Relaxed surfaces of Mn8Rh (I4/mmm)

Miller indices refer to the conventional cell with roughly a = 8.1 Å, c = 3.9 Å. A slab's termination, or an adsorbate's site, needn't be the most stable one. Unless it was free, the lattice is the bulk crystal's, which may come from another functional.

A (110) slab (16 Mn and 2 Rh atoms, net moment 2.1 μB), relaxed in r2SCAN with the first 6 atoms held:
18
Lattice="3.902 0 0 1.951 5.7283 0 0 0 23.9206" pbc="T T F"
Rh 0 0 11.028
Mn 1.951 1.9 11.054
Mn 3.902 3.829 11.054
Mn 1.951 0 12.866
Mn 3.902 1.869 12.98
Mn 1.951 3.859 12.98
Mn 0 0 7.185
Mn 1.951 1.83 7.346
Mn 3.902 3.898 7.346
Mn 1.951 0 9.206
Mn 3.902 1.88 9.174
Mn 1.951 3.849 9.174
Mn 0 0 14.846
Mn 1.951 1.919 14.884
Mn 3.902 3.809 14.884
Rh 1.951 0 16.555
Mn 3.902 1.739 16.852
Mn 1.951 3.989 16.852

A (110) slab (16 Mn and 2 Rh atoms, net moment 1.2 μB), relaxed in r2SCAN with the first 6 atoms held:
18
Lattice="3.902 0 0 1.951 5.7283 0 0 0 23.9258" pbc="T T F"
Mn 1.951 1.902 10.992
Mn 3.902 3.827 10.992
Mn 0 0 11.06
Rh 1.951 0 12.866
Mn 3.902 1.9 12.892
Mn 1.951 3.829 12.892
Mn 1.951 1.832 7.125
Mn 3.902 3.896 7.125
Rh 0 0 7.275
Mn 1.951 0 9.005
Mn 3.902 1.884 9.068
Mn 1.951 3.845 9.068
Mn 0 0 14.696
Mn 1.951 1.867 14.809
Mn 3.902 3.861 14.809
Mn 3.902 1.927 16.649
Mn 1.951 3.801 16.649
Mn 1.951 0 16.761

A (301) slab (40 Mn and 5 Rh atoms, net moment 2.1 μB), relaxed in r2SCAN with the first 9 atoms held:
45
Lattice="8.1672 0 0 4.1945 7.034 0 0 0 23.2948" pbc="T T F"
Mn 2.661 0.036 11.602
Rh 8.149 0.011 11.638
Mn 1.398 2.337 11.648
Mn 4.139 2.301 11.646
Mn 6.842 2.339 11.648
Mn 5.537 4.711 11.692
Mn 8.24 4.696 11.657
Mn 10.963 4.698 11.659
Mn 9.685 7.007 11.692
Mn 8.244 3.232 7.122
Mn 4.332 5.457 7.137
Mn 1.532 0.802 7.203
Mn 4.253 0.852 7.194
Mn 6.955 0.887 7.225
Mn 2.937 3.135 7.198
Mn 6.996 5.505 7.229
Mn 9.777 5.505 7.229
Rh 5.579 3.156 7.345
Rh 2.769 1.589 9.409
Mn 5.442 1.609 9.417
Mn 4.183 3.924 9.427
Mn 6.939 3.877 9.429
Mn 9.641 3.932 9.43
Mn 5.595 6.271 9.437
Mn 11.064 6.284 9.43
Mn 8.29 1.549 9.479
Mn 8.338 6.298 9.47
Mn 5.425 3.122 13.84
Mn 8.181 3.11 13.845
Mn 4.056 5.502 13.844
Rh 9.537 5.472 13.842
Mn 1.329 0.727 13.907
Mn 4.039 0.769 13.884
Mn 6.762 0.773 13.857
Mn 2.744 3.141 13.94
Mn 6.883 5.43 13.896
Rh 6.639 3.857 15.921
Mn 5.304 1.542 16.11
Mn 2.57 1.565 16.136
Mn 8.055 1.619 16.137
Mn 9.381 3.947 16.051
Mn 8.099 6.216 16.088
Mn 10.865 6.191 16.068
Mn 4.047 3.85 16.25
Mn 5.418 6.21 16.188

A (101) slab (24 Mn and 3 Rh atoms, net moment 0.3 μB), relaxed in r2SCAN with the first 9 atoms held:
27
Lattice="6.021 0 0 0.6322 6.0183 0 0 0 23.7567" pbc="T T F"
Mn 5.388 1.242 10.707
Mn 3.591 3.265 10.712
Mn 1.714 5.272 10.684
Mn 2.958 0.867 11.879
Mn 1.189 2.916 11.902
Rh 5.364 4.889 11.873
Mn 0.557 0.456 13.049
Mn 4.756 2.512 13.056
Mn 3.022 4.502 13.073
Mn 2.25 0.281 7.206
Mn 0.588 2.283 7.203
Mn 5.126 4.506 7.155
Mn 4.184 2.012 8.266
Mn 2.433 4.033 8.33
Rh 5.991 0.064 8.427
Mn 1.844 1.596 9.533
Mn 6.016 3.629 9.532
Mn 4.269 5.618 9.566
Mn 4.114 0.131 14.223
Mn 2.285 2.11 14.2
Mn 0.46 4.16 14.213
Rh 4.003 3.71 15.359
Mn 5.972 1.833 15.456
Mn 2.364 5.778 15.504
Mn 5.789 5.157 16.547
Mn 3.503 1.471 16.568
Mn 1.756 3.38 16.651

A (100) slab (24 Mn and 3 Rh atoms, net moment 0.9 μB), relaxed in r2SCAN with the first 9 atoms held:
27
Lattice="3.902 0 0 0 8.0783 0 0 0 25.1242" pbc="T T F"
Mn 1.951 1.347 11.225
Mn 1.951 4.094 11.209
Mn 1.951 6.786 11.265
Rh 0 8.06 12.546
Mn 0 2.683 12.612
Mn 0 5.39 12.558
Mn 1.951 1.277 13.849
Mn 1.951 4.025 13.915
Mn 1.951 6.731 13.904
Mn 0 2.875 7.229
Mn 0 0.115 7.276
Mn 0 5.507 7.253
Rh 1.951 4.089 8.442
Mn 1.951 1.419 8.528
Mn 1.951 6.781 8.614
Mn 0 5.333 9.833
Mn 0 0.012 9.903
Mn 0 2.717 9.863
Mn 0 0.022 15.273
Mn 0 2.723 15.273
Mn 0 5.371 15.268
Rh 1.951 4.002 16.542
Mn 1.951 1.316 16.595
Mn 1.951 6.685 16.729
Mn 0 2.619 17.825
Mn 0 5.232 17.86
Mn 0 7.988 17.951

A (001) slab (48 Mn and 6 Rh atoms, net moment 1.6 μB), relaxed in r2SCAN:
54
Lattice="8.0783 0 0 0.0454 8.0782 0 0 0 24.095" pbc="T T F"
Mn 5.587 0.031 7.046
Mn 8.062 2.491 7.046
Mn 2.714 0.017 7.123
Mn 8.091 5.364 7.123
Mn 2.663 2.791 7.214
Mn 2.668 5.441 7.202
Mn 5.318 5.431 7.214
Mn 5.3 2.794 7.251
Rh 0.156 7.967 7.311
Mn 1.354 1.331 9.121
Mn 6.81 1.276 9.136
Mn 4.098 1.374 9.086
Mn 1.283 4.03 9.086
Mn 6.726 3.988 9.086
Rh 3.975 4.127 9.096
Mn 6.785 6.732 9.121
Mn 4.087 6.817 9.086
Mn 1.358 6.759 9.191
Mn 5.323 2.771 11.033
Mn 5.392 0.008 11.078
Rh 8.064 0.015 11.099
Mn 2.702 2.698 11.058
Mn 8.085 2.686 11.078
Mn 2.768 5.341 11.08
Mn 0.075 5.385 11.071
Mn 5.41 5.391 11.058
Mn 2.739 8.034 11.071
Mn 4.091 1.345 13.024
Mn 6.784 1.301 13.015
Mn 1.349 1.352 13.037
Mn 1.376 4.047 13.017
Mn 6.755 3.994 13.024
Rh 4.047 4.054 12.996
Mn 4.069 6.725 13.017
Mn 6.764 6.737 13.037
Mn 1.306 6.81 13.061
Mn 5.374 2.72 14.904
Rh 7.991 0.088 14.999
Mn 2.723 2.693 14.974
Mn 0.025 2.778 15.008
Mn 2.793 5.315 14.959
Mn 0.082 5.413 15.009
Mn 5.416 5.37 14.974
Mn 2.71 8.027 15.009
Mn 5.345 8.069 15.008
Rh 4.173 3.928 16.783
Mn 1.283 6.833 16.844
Mn 1.256 1.392 16.881
Mn 6.685 1.402 16.893
Mn 6.725 6.83 16.881
Mn 4.029 1.325 16.972
Mn 1.571 4.07 17.048
Mn 6.776 4.057 16.972
Mn 4.045 6.531 17.048

A (211) slab (32 Mn and 4 Rh atoms, net moment 0.2 μB), relaxed in r2SCAN with the first 13 atoms held:
36
Lattice="6.0514 0 0 -1.887 7.9462 0 0 0 24.0937" pbc="T T F"
Mn 2.395 6.146 9.845
Mn 1.169 1.715 10.697
Mn 0.542 4.365 10.697
Mn -0.117 6.986 10.709
Mn 3.535 7.935 11.522
Rh 4.793 2.594 11.564
Mn 4.164 5.177 11.628
Mn 3.024 0.775 12.493
Mn 2.366 3.436 12.467
Mn 1.735 6.086 12.465
Mn -0.089 4.29 13.345
Mn -0.716 6.941 13.344
Mn 0.512 1.615 13.357
Mn 4.367 0.839 7.233
Mn 3.076 6.185 7.225
Mn 3.705 3.496 7.267
Mn 1.717 1.705 7.926
Mn 1.156 4.361 8.026
Mn 0.501 7.054 8.025
Rh 0.027 0.021 8.929
Mn -1.236 5.311 8.892
Mn -0.623 2.634 9.025
Mn 3.606 0.861 9.792
Mn 2.988 3.48 9.805
Mn 4.178 2.574 14.211
Rh 3.536 5.199 14.239
Mn 2.936 7.779 14.235
Mn 2.335 0.725 15.041
Mn 1.079 6.041 15.057
Mn 1.774 3.373 15.163
Mn -1.334 6.947 16.048
Mn -0.009 1.644 16.125
Mn -0.781 4.206 16.051
Rh 2.289 7.875 16.587
Mn 2.758 5.213 16.84
Mn 3.405 2.37 17.019

A (411) slab (48 Mn and 6 Rh atoms, net moment 2.1 μB), relaxed in r2SCAN with the first 24 atoms held:
54
Lattice="8.1897 0 0 1.218 8.8883 0 0 0 24.3222" pbc="T T F"
Mn 4.119 0.166 10.101
Mn 6.859 0.175 10.108
Mn 1.394 0.127 10.156
Mn 1.284 6.799 10.693
Rh 4.007 6.81 10.668
Mn 6.73 6.788 10.684
Mn 5.401 4.585 11.205
Mn 2.699 4.534 11.31
Mn 8.103 4.49 11.274
Mn 1.33 2.261 11.85
Mn 6.795 2.222 11.905
Mn 4.071 2.27 11.857
Mn 5.467 0.006 12.442
Rh 8.19 0.017 12.417
Mn 3.941 8.883 12.433
Mn 5.314 6.585 13.023
Mn 2.612 6.68 12.954
Mn 8.1 6.629 13.06
Mn 1.282 4.365 13.606
Mn 6.731 4.357 13.599
Mn 4.007 4.318 13.654
Mn 2.678 2.101 14.191
Rh 5.401 2.112 14.166
Mn 8.124 2.09 14.182
Mn 4.13 2.696 7.216
Mn 6.982 2.783 7.227
Rh 1.424 2.58 7.362
Mn 2.828 0.459 7.642
Mn 0.149 0.374 7.787
Mn 5.555 0.359 7.754
Mn 5.423 6.916 8.346
Mn 8.127 6.906 8.296
Mn 2.689 6.917 8.359
Mn 1.313 4.676 8.873
Rh 6.791 4.749 8.945
Mn 4.089 4.735 8.982
Mn 5.498 2.462 9.536
Mn 8.19 2.493 9.509
Mn 2.716 2.4 9.554
Mn 8.009 8.784 14.704
Mn 2.523 8.693 14.803
Mn 5.314 8.728 14.812
Mn 6.679 6.492 15.327
Mn 1.202 6.448 15.45
Mn 3.939 6.457 15.395
Rh 2.536 4.239 15.785
Mn 5.303 4.25 15.936
Mn 8.041 4.253 15.952
Mn 6.683 1.947 16.501
Mn 4.01 2.043 16.486
Mn 1.333 2.028 16.576
Mn 3.893 8.681 17.089
Mn 9.335 8.73 17.085
Mn 6.581 8.603 17.164

A (332) slab (64 Mn and 8 Rh atoms, net moment 0.3 μB), relaxed in r2SCAN with the first 36 atoms held:
72
Lattice="8.1672 0 0 0 11.4566 0 0 0 23.9745" pbc="T T F"
Mn 2.661 0 9.891
Rh 8.149 0 9.935
Mn 5.491 0 10.001
Mn 0 3.829 9.954
Mn 5.443 3.827 9.953
Mn 2.741 3.859 9.973
Mn 0 7.628 9.954
Mn 2.741 7.598 9.973
Mn 5.443 7.63 9.953
Mn 1.343 1.869 11.334
Mn 4.045 1.902 11.313
Mn 6.769 1.9 11.314
Mn 1.263 5.728 11.252
Rh 6.75 5.728 11.296
Mn 1.343 9.587 11.334
Mn 4.045 9.555 11.313
Mn 6.769 9.557 11.314
Mn 4.092 5.728 11.362
Mn 8.032 0 12.613
Mn 2.694 0 12.722
Rh 5.352 0 12.656
Mn 2.647 3.827 12.674
Mn 5.371 3.829 12.675
Mn 8.112 3.859 12.695
Mn 2.647 7.63 12.674
Mn 5.371 7.628 12.675
Mn 8.112 7.598 12.695
Mn 1.249 1.902 14.035
Mn 3.972 1.9 14.036
Rh 3.954 5.728 14.017
Mn 6.634 5.728 13.974
Mn 1.249 9.555 14.035
Mn 3.972 9.557 14.036
Mn 6.714 1.869 14.055
Mn 1.296 5.728 14.083
Mn 6.714 9.587 14.055
Mn 5.351 0 7.103
Mn 0.137 0 7.177
Mn 2.834 3.853 7.244
Mn 2.834 7.604 7.244
Mn 0.158 3.832 7.256
Mn 5.597 3.798 7.283
Mn 0.158 7.624 7.256
Mn 5.597 7.659 7.283
Rh 2.765 0 7.398
Rh 1.361 5.728 8.531
Mn 4.089 5.728 8.505
Mn 1.381 1.887 8.569
Mn 4.126 1.866 8.586
Mn 6.835 1.869 8.595
Mn 6.852 5.728 8.642
Mn 1.381 9.57 8.569
Mn 4.126 9.59 8.586
Mn 6.835 9.588 8.595
Mn 5.243 0 15.291
Rh 2.514 0 15.403
Mn 8.018 0 15.402
Mn 2.553 3.813 15.404
Mn 8.007 3.772 15.426
Mn 2.553 7.644 15.404
Mn 8.007 7.684 15.426
Mn 5.31 3.878 15.476
Mn 5.31 7.579 15.476
Rh 1.055 5.728 16.511
Mn 1.112 1.822 16.725
Mn 1.112 9.634 16.725
Mn 3.859 1.795 16.761
Mn 6.542 1.829 16.753
Mn 3.751 5.728 16.758
Mn 6.542 9.628 16.753
Mn 3.859 9.662 16.761
Mn 6.652 5.728 16.925

A (310) slab (32 Mn and 4 Rh atoms, net moment 0.3 μB), relaxed in r2SCAN with the first 15 atoms held:
36
Lattice="3.902 0 0 1.951 12.7945 0 0 0 24.5365" pbc="T T F"
Mn 3.902 3.428 10.559
Mn 1.951 7.66 10.606
Mn 3.902 11.978 10.623
Mn 3.902 5.936 11.336
Mn 1.951 1.701 11.418
Mn 1.951 10.245 11.409
Rh 1.951 12.783 12.241
Mn 1.951 4.313 12.271
Mn 3.902 8.522 12.266
Mn 3.902 11.093 13.11
Mn 3.902 2.531 13.156
Mn 1.951 6.849 13.173
Mn 1.951 0.806 13.886
Mn 3.902 5.116 13.959
Mn 1.951 9.366 13.969
Mn 3.902 1.812 7.298
Mn 1.951 8.53 8.006
Mn 3.902 4.398 8.092
Mn 3.902 12.694 8.124
Mn 1.951 2.564 8.843
Mn 1.951 11.05 8.828
Mn 3.902 6.846 8.937
Rh 1.951 5.142 9.636
Mn 3.902 9.455 9.644
Mn 3.902 0.798 9.737
Mn 1.951 3.415 14.763
Rh 3.902 7.671 14.764
Mn 1.951 11.966 14.855
Mn 1.951 5.966 15.549
Mn 3.902 1.681 15.704
Mn 3.902 10.155 15.783
Mn 1.951 8.411 16.411
Mn 1.951 0.003 16.54
Mn 3.902 4.148 16.625
Rh 1.951 2.519 17.076
Mn 1.951 11.008 17.314

A (210) slab (48 Mn and 6 Rh atoms, net moment 2.6 μB), relaxed in r2SCAN with the first 21 atoms held:
54
Lattice="3.902 0 0 0 18.1043 0 0 0 26.3173" pbc="T T F"
Mn 1.951 1.803 11.365
Mn 1.951 7.818 11.401
Mn 1.951 13.874 11.363
Mn 0 6.007 11.88
Rh 0 18.096 11.938
Mn 0 12.09 12.026
Mn 1.951 4.269 12.577
Mn 1.951 10.264 12.56
Mn 1.951 16.301 12.561
Mn 0 2.38 13.203
Mn 0 8.437 13.165
Mn 0 14.47 13.168
Mn 1.951 0.57 13.683
Rh 1.951 12.659 13.74
Mn 1.951 6.653 13.828
Mn 0 4.826 14.362
Mn 0 10.864 14.363
Mn 0 16.936 14.379
Mn 1.951 2.999 14.968
Mn 1.951 9.033 14.97
Mn 1.951 15.047 15.005
Mn 0 2.479 7.307
Mn 1.951 0.479 7.895
Mn 0 16.86 8.346
Mn 0 4.943 8.439
Mn 1.951 3.018 8.933
Mn 1.951 9.047 8.953
Mn 1.951 15.219 9.025
Mn 0 1.155 9.601
Mn 0 7.244 9.631
Mn 0 13.249 9.646
Rh 1.951 5.462 10.08
Mn 1.951 11.454 10.089
Mn 1.951 17.508 10.226
Mn 0 3.638 10.741
Mn 0 9.729 10.705
Mn 0 15.734 10.796
Mn 0 1.193 15.542
Rh 0 7.233 15.515
Mn 0 13.247 15.468
Mn 1.951 5.42 16.071
Mn 1.951 11.492 16.216
Mn 1.951 17.546 16.178
Mn 0 15.754 16.727
Mn 0 3.458 16.944
Mn 0 9.553 16.874
Rh 1.951 1.774 17.18
Mn 1.951 7.729 17.252
Mn 1.951 13.87 17.396
Mn 0 0.23 17.987
Mn 0 12.069 18.001
Mn 1.951 10.175 18.504
Mn 1.951 16.215 18.614
Rh 0 14.484 18.854
